Relaxed structures: Pm-3m ScRh3(111) on P42/mnm TiO2(101)

2 cells of ScRh3(111) on 2 of TiO2(101), with [10-1] along [10-1]; the film is strained by −0.8% and −3.7% in the plane and +1.5% along its normal. The learned potential PET-MAD placed the film on the substrate, for up to three pairs of terminations. DFT then relaxed up to 6 Å on each side of the interface, with the rest of the substrate held and the rest of the film rigid, and the same atoms of each slab alone.

The interface (64 O, 36 Rh, 12 Sc and 32 Ti atoms), relaxed in r2SCAN+rVV10:
144
Lattice="0 5.4581 0 -9.175 0 0 0 0 46.08" pbc="T T F"
O -8.214 1.795 7.077
O -3.626 1.795 7.077
O -7.845 4.523 7.078
O -3.257 4.523 7.078
Ti -8.947 0.342 7.882
Ti -4.359 0.342 7.882
Ti -7.109 3.07 7.882
Ti -2.522 3.07 7.882
O -5.978 1.435 8.521
O -1.391 1.435 8.521
O -5.492 4.165 8.523
O -0.904 4.165 8.523
O -8.252 0.213 9.554
O -3.664 0.213 9.554
O -7.805 2.943 9.554
O -3.218 2.943 9.554
Ti -6.774 1.361 10.234
Ti -2.187 1.361 10.234
Ti -4.694 4.089 10.232
Ti -0.107 4.089 10.232
O -5.501 2.569 11.023
O -0.913 2.569 11.023
O -5.969 5.298 11.023
O -1.381 5.298 11.023
O -7.771 1.347 11.992
O -3.183 1.347 11.992
O -8.284 4.076 11.993
O -3.697 4.076 11.993
Ti -4.588 2.554 12.76
Ti 0 2.554 12.76
Ti -6.881 5.283 12.76
Ti -2.294 5.283 12.76
O -5.485 0.998 13.516
O -0.898 0.998 13.516
O -5.983 3.727 13.516
O -1.396 3.727 13.516
O -8.277 2.507 14.489
O -3.689 2.507 14.489
O -7.779 5.237 14.489
O -3.192 5.237 14.489
Ti -4.588 0.952 15.246
Ti 0 0.952 15.246
Ti -6.881 3.681 15.246
Ti -2.294 3.681 15.246
O -5.983 2.125 16.002
O -1.396 2.125 16.002
O -5.485 4.854 16.002
O -0.898 4.854 16.002
O -8.277 0.905 16.975
O -3.689 0.905 16.975
O -7.779 3.634 16.975
O -3.192 3.634 16.975
Ti -6.881 2.078 17.731
Ti -2.294 2.078 17.731
Ti -4.588 4.807 17.731
Ti 0 4.807 17.731
O -5.983 0.522 18.488
O -1.396 0.522 18.488
O -5.485 3.251 18.488
O -0.898 3.251 18.488
O -7.779 2.032 19.461
O -3.192 2.032 19.461
O -8.277 4.761 19.461
O -3.689 4.761 19.461
Ti -6.881 0.476 20.217
Ti -2.294 0.476 20.217
Ti -4.588 3.205 20.217
Ti 0 3.205 20.217
O -5.481 1.66 20.991
O -0.893 1.662 20.978
O -5.947 4.392 20.982
O -1.399 4.375 20.963
O -3.209 0.416 21.939
O -8.23 3.176 21.91
O -7.741 0.437 21.955
O -3.68 3.141 21.959
Ti -9.087 1.683 22.629
Ti -4.6 1.533 22.736
Ti -2.342 4.242 22.673
Ti -6.733 4.327 22.736
O -0.951 0.11 23.352
O -5.436 0.029 23.533
O -5.96 2.769 23.501
O -1.303 2.839 23.497
O -8.267 1.52 24.405
O -3.594 1.591 24.445
O -7.812 4.269 24.361
O -3.145 4.299 24.458
Ti -0.05 5.354 24.871
Ti -6.985 2.673 25.237
Ti -2.242 2.659 25.236
Ti -4.409 5.424 25.336
O -5.842 1.315 25.887
O -1.107 1.213 26.038
O -5.634 3.991 25.995
O -0.884 4.053 26.02
Sc -4.884 2.528 27.395
Rh -2.674 1.128 27.511
Rh -7.179 1.155 27.601
Rh -0.26 2.556 27.575
Rh -7.193 3.923 27.624
Rh -2.634 3.909 27.563
Sc -0.364 5.303 27.73
Rh -4.93 5.219 27.789
Rh -8.699 1.185 29.832
Rh -4.117 1.172 29.795
Rh -6.389 2.537 29.845
Sc -1.82 2.53 29.806
Rh -8.7 3.894 29.821
Rh -4.101 3.856 29.842
Rh -1.822 5.268 29.921
Sc -6.439 5.276 29.995
Rh -5.665 1.183 32.142
Rh -1.087 1.189 32.133
Sc -7.956 2.535 32.117
Rh -3.364 2.535 32.1
Rh -5.664 3.896 32.144
Rh -1.081 3.889 32.126
Rh -7.975 5.265 32.142
Sc -3.385 5.268 32.139
Rh -7.227 1.169 34.415
Rh -2.639 1.169 34.415
Sc -4.933 2.534 34.415
Rh -0.345 2.534 34.415
Rh -7.227 3.898 34.415
Rh -2.639 3.898 34.415
Rh -4.933 5.263 34.415
Sc -0.345 5.263 34.415
Sc -1.907 2.535 36.646
Sc -6.495 5.264 36.646
Rh -8.784 1.18 36.681
Rh -4.194 1.156 36.681
Rh -6.497 2.532 36.679
Rh -8.782 3.885 36.681
Rh -4.196 3.909 36.681
Rh -1.91 5.261 36.679
Rh -5.76 1.162 38.881
Rh -1.173 1.178 38.879
Rh -3.454 2.532 38.878
Rh -5.76 3.907 38.879
Rh -1.172 3.891 38.881
Rh -8.042 5.261 38.878
Sc -8.047 2.534 38.986
Sc -3.459 5.263 38.986

The strained slab of Pm-3m ScRh3(111) alone (36 Rh and 12 Sc atoms), relaxed in r2SCAN+rVV10:
48
Lattice="0 5.4581 0 -9.175 0 0 0 0 25.6" pbc="T T F"
Sc -4.828 2.544 7.083
Sc -0.24 5.274 7.084
Rh -7.112 1.166 7.189
Rh -2.524 1.193 7.188
Rh -0.243 2.544 7.189
Rh -7.112 3.922 7.189
Rh -2.524 3.895 7.189
Rh -4.831 5.273 7.189
Rh -8.693 1.168 9.389
Rh -4.106 1.192 9.388
Rh -6.383 2.545 9.385
Sc -1.805 2.545 9.424
Rh -8.693 3.921 9.389
Rh -4.106 3.897 9.388
Sc -6.393 5.274 9.423
Rh -1.795 5.274 9.385
Rh -5.655 1.177 11.647
Rh -1.067 1.183 11.647
Rh -3.355 2.545 11.648
Rh -5.655 3.912 11.647
Rh -1.067 3.906 11.647
Rh -7.942 5.274 11.648
Sc -7.947 2.545 11.667
Sc -3.359 5.274 11.667
Rh -7.205 1.18 13.939
Rh -2.618 1.18 13.939
Sc -4.912 2.545 13.939
Rh -0.324 2.545 13.939
Rh -7.205 3.909 13.939
Rh -2.618 3.909 13.939
Rh -4.912 5.274 13.939
Sc -0.324 5.274 13.939
Rh -8.763 1.191 16.205
Rh -4.173 1.167 16.206
Rh -6.476 2.543 16.203
Sc -1.886 2.546 16.17
Rh -8.761 3.896 16.206
Rh -4.175 3.92 16.205
Sc -6.473 5.275 16.17
Rh -1.889 5.272 16.203
Rh -5.738 1.173 18.405
Rh -1.151 1.189 18.403
Rh -3.433 2.543 18.402
Rh -5.739 3.918 18.403
Rh -1.151 3.902 18.405
Rh -8.02 5.272 18.402
Sc -8.026 2.545 18.511
Sc -3.438 5.274 18.511
